Relaxed structures from a DFT study of these cases:
- solid Zn(C8H14NO2)2 (C8H14NO2 has SMILES CCCN=C(C)C=C([O-])OC); molecular crystal, 2 formula units per primitive cell
- gaseous Zn(C8H14NO2)2 (C8H14NO2 has SMILES CCCN=C(C)C=C([O-])OC); 2 formula units per primitive cell

They can include metastable forms, forms that only their symmetry keeps from distorting, and reference structures, such as a clean host or a free molecule. Many lattices were held, and may come from another functional.

The crystal (Zn(C8H14NO2)2), relaxed in rev-vdW-DF2 with the lattice free:
{"group": "P-1", "cell": {"a": 7.751, "b": 9.377, "c": 12.634, "alpha": 77.95, "beta": 77.0, "gamma": 83.93}, "sites": [["C", "2i", 0.0261, 0.863, 0.1462], ["C", "2i", 0.0558, 0.643, 0.8191], ["C", "2i", 0.1364, 0.0404, 0.5828], ["C", "2i", 0.1849, 0.9259, 0.1693], ["C", "2i", 0.2086, 0.2617, 0.3971], ["C", "2i", 0.2176, 0.5328, 0.3281], ["C", "2i", 0.2472, 0.0567, 0.08], ["C", "2i", 0.2625, 0.0102, 0.4788], ["C", "2i", 0.295, 0.7176, 0.8824], ["C", "2i", 0.3074, 0.3831, 0.3132], ["C", "2i", 0.3389, 0.8659, 0.4853], ["C", "2i", 0.3421, 0.3986, 0.6366], ["C", "2i", 0.3781, 0.2976, 0.9288], ["C", "2i", 0.3955, 0.6851, 0.9648], ["C", "2i", 0.4586, 0.2411, 0.0289], ["C", "2i", 0.4657, 0.8097, 0.4042], ["H", "2i", 0.0074, 0.2471, 0.2023], ["H", "2i", 0.0109, 0.0968, 0.5653], ["H", "2i", 0.0135, 0.2363, 0.7926], ["H", "2i", 0.0455, 0.4374, 0.1474], ["H", "2i", 0.0589, 0.8327, 0.0639], ["H", "2i", 0.07, 0.2654, 0.3855], ["H", "2i", 0.0782, 0.5402, 0.3196], ["H", "2i", 0.0898, 0.0576, 0.8507], ["H", "2i", 0.1081, 0.9382, 0.6425], ["H", "2i", 0.1321, 0.1352, 0.0696], ["H", "2i", 0.1454, 0.6151, 0.7443], ["H", "2i", 0.1493, 0.9587, 0.2509], ["H", "2i", 0.1959, 0.11, 0.6236], ["H", "2i", 0.1987, 0.2858, 0.4802], ["H", "2i", 0.218, 0.5541, 0.4107], ["H", "2i", 0.221, 0.3377, 0.6626], ["H", "2i", 0.2354, 0.3284, 0.9534], ["H", "2i", 0.2848, 0.6217, 0.2664], ["H", "2i", 0.2936, 0.0195, 0.0001], ["H", "2i", 0.2957, 0.8422, 0.1732], ["H", "2i", 0.3063, 0.7923, 0.5651], ["H", "2i", 0.3148, 0.367, 0.2279], ["H", "2i", 0.3155, 0.5088, 0.5908], ["H", "2i", 0.3522, 0.5947, 0.0323], ["H", "2i", 0.3896, 0.2144, 0.8769], ["H", "2i", 0.3918, 0.4043, 0.7104], ["H", "2i", 0.4436, 0.395, 0.8785], ["H", "2i", 0.4452, 0.3759, 0.3248], ["N", "2i", 0.2953, 0.1163, 0.3901], ["N", "2i", 0.3897, 0.1282, 0.1042], ["O", "2i", 0.1506, 0.6345, 0.906], ["O", "2i", 0.3214, 0.8107, 0.7918], ["O", "2i", 0.4691, 0.1285, 0.6951], ["O", "2i", 0.4744, 0.3311, 0.5598], ["Zn", "2i", 0.4537, 0.0798, 0.251]]}

A free molecule (16 C, 28 H, 2 N, 4 O and 1 Zn atoms), relaxed in rev-vdW-DF2:
51
pbc="F F F"
H -1.456 -4.094 0.568
H -0.148 4.024 -1.73
H -0.778 -3.01 -3.606
H -2.496 -2.562 -3.388
H -2.054 -4.279 -3.721
H -4.415 3.994 -0.964
H -3.837 2.807 0.264
H -4.137 2.27 -1.415
H 0.043 -2.798 3.326
H -1.163 -3.967 2.723
H -1.681 -2.438 3.479
H 3.008 2.932 -1.116
H 2.639 2.48 -2.785
H 1.995 4.003 -2.121
H -0.575 1.944 4.397
H 0.402 3.11 3.478
H 1.158 1.643 4.14
H 3.605 -2.934 -0.576
H 4.383 -1.399 -0.127
H 4.106 -1.789 -1.84
H 0.607 -0.617 3.103
H -1.121 -0.312 3.356
H 3.097 0.78 -0.42
H 2.818 0.387 -2.126
H -0.98 1.72 1.905
H 0.746 1.426 1.649
H 1.602 -1.692 -1.454
H 1.879 -1.31 0.251
O -1.661 -3.689 -1.826
O -2.46 3.507 -1.159
O -1.07 -1.532 -1.507
O -1.85 1.404 -0.608
C -1.298 -2.673 -0.987
C -1.493 2.55 -1.034
C -1.223 -3.051 0.364
C -0.21 2.988 -1.402
C -0.912 -2.227 1.465
C 0.979 2.23 -1.416
N -0.609 -0.929 1.389
N 1.075 0.95 -1.051
C -1.75 -3.352 -3.222
C -3.793 3.108 -0.792
C -0.93 -2.9 2.819
C 2.219 2.957 -1.885
C 0.245 2.038 3.667
C 3.673 -1.866 -0.83
C -0.301 -0.197 2.619
C 2.381 0.289 -1.113
C -0.078 1.292 2.374
C 2.303 -1.194 -0.762
Zn -0.487 -0.021 -0.352

A free molecule (16 C, 28 H, 2 N, 4 O and 1 Zn atoms), relaxed in rev-vdW-DF2:
51
pbc="F F F"
H 2.993 2.482 -1.562
H -1.749 -3.766 1.762
H 2.373 -1.39 -3.49
H 3.71 -1.747 -2.355
H 4.067 -0.971 -3.944
H 1.792 -4.157 4.229
H 1.677 -2.364 4.072
H 2.473 -3.318 2.784
H 2.573 4.152 -0.257
H 2.459 3.727 1.464
H 1.007 4.247 0.586
H -4.041 -1.806 0.23
H -3.359 -2.851 -1.03
H -3.562 -3.476 0.625
H -2.885 3.05 0.759
H -1.349 2.845 -0.116
H -1.495 4.082 1.157
H -0.145 -0.188 -3.966
H -1.604 -1.179 -3.725
H -0.182 -1.408 -2.672
H 0.586 2.958 2.345
H 0.451 1.271 2.866
H -2.706 0.565 -0.561
H -2.978 -0.848 -1.596
H -1.748 2.291 2.902
H -1.708 1.037 1.657
H -0.515 0.969 -1.785
H -1.97 1.111 -2.772
O 3.253 0.289 -2.586
O 0.389 -3.543 2.906
O 1.782 -0.577 -1.107
O 0.818 -1.662 1.733
C 2.407 0.452 -1.525
C 0.017 -2.627 1.963
C 2.362 1.769 -1.035
C -1.236 -2.885 1.383
C 1.668 2.229 0.106
C -1.899 -2.117 0.402
N 0.837 1.48 0.826
N -1.386 -1.039 -0.192
C 3.349 -1.044 -3.12
C 1.666 -3.322 3.531
C 1.939 3.669 0.495
C -3.291 -2.59 0.038
C -1.79 3.059 0.871
C -0.785 -0.657 -3.203
C 0.201 1.97 2.047
C -2.189 -0.241 -1.122
C -1.327 2.042 1.912
C -1.34 0.383 -2.231
Zn 0.391 -0.359 0.302
